Relaxed structures: Fm-3m CoSi2(110) on Cmcm NaAlF4(010)

1 cell of CoSi2(110) on 1 of NaAlF4(010), with [1-10] along [100]; the film is strained by −1.8% and −3.9% in the plane and +2.1% along its normal. The learned potential PET-MAD placed the film on the substrate, for up to three pairs of terminations. DFT then relaxed up to 6 Å on each side of the interface, with the rest of the substrate held and the rest of the film rigid, and the same atoms of each slab alone.

The interface (6 Al, 7 Co, 24 F, 6 Na and 14 Si atoms), relaxed in r2SCAN+rVV10:
57
Lattice="3.6063 0 0 0 5.2148 0 0 0 48" pbc="T T F"
Na 1.801 3.917 6.948
F 3.605 0.036 6.956
F 3.606 2.583 6.966
Al 3.606 1.304 8.171
F 1.802 1.302 8.265
F 3.604 2.602 9.477
F 0 5.211 9.469
Al 0.001 3.911 10.745
F 1.803 3.912 10.679
F 0 2.666 12.007
F 0 5.156 12.007
Na 1.803 1.304 12.361
Na 0 3.911 13.976
F 1.803 0.059 14.329
F 1.803 2.549 14.329
Al 1.803 1.304 15.593
F 0 1.304 15.656
F 1.803 0 16.86
F 1.803 2.607 16.86
F 0 3.911 18.063
Al 1.803 3.911 18.126
F 1.803 2.666 19.39
F 1.803 5.156 19.39
Na 0 1.304 19.744
Na 1.803 3.911 21.358
F 0 0.059 21.712
F 0 2.549 21.712
Al 0 1.314 22.975
F 1.804 1.292 23.046
F 0.001 2.712 24.145
F 0 0.102 24.346
F 1.804 3.942 25.445
Al 0.001 3.881 25.54
F 0.001 2.496 26.596
Na 1.805 1.196 26.691
F 0.001 5.027 26.88
Co 0.004 4.779 29.513
Si 1.807 3.373 29.634
Si 1.807 0.948 29.697
Si 0.004 0.812 31.489
Si 0.004 3.541 31.475
Co 1.807 2.18 31.6
Co 0.004 4.785 33.43
Si 1.807 0.92 33.474
Si 1.807 3.437 33.471
Si 0.004 0.832 35.373
Co 1.807 2.178 35.372
Si 0.003 3.523 35.372
Si 1.808 0.912 37.256
Si 1.808 3.447 37.254
Co 0.003 4.786 37.307
Co 1.807 2.181 39.124
Si 0.005 0.827 39.226
Si 0.005 3.536 39.228
Si 1.804 0.952 41.071
Si 1.803 3.411 41.071
Co 3.605 4.791 41.122

The strained slab of Fm-3m CoSi2(110) alone (7 Co and 14 Si atoms), relaxed in r2SCAN+rVV10:
21
Lattice="3.6063 0 0 0 5.2148 0 0 0 25.6" pbc="T T F"
Co 0.006 4.775 6.995
Si 1.809 0.944 7.074
Si 1.809 3.391 7.074
Si 0.006 0.808 8.924
Si 0.006 3.527 8.923
Co 1.809 2.167 9.014
Si 1.809 0.909 10.895
Si 1.809 3.425 10.895
Co 0.006 4.774 10.864
Si 0.007 0.82 12.799
Co 1.809 2.167 12.799
Si 0.005 3.512 12.799
Si 1.81 0.901 14.682
Si 1.81 3.436 14.68
Co 0.005 4.775 14.734
Co 1.809 2.17 16.551
Si 0.007 0.816 16.653
Si 0.007 3.525 16.655
Si 1.806 0.941 18.497
Si 1.805 3.4 18.498
Co 0.001 4.78 18.548
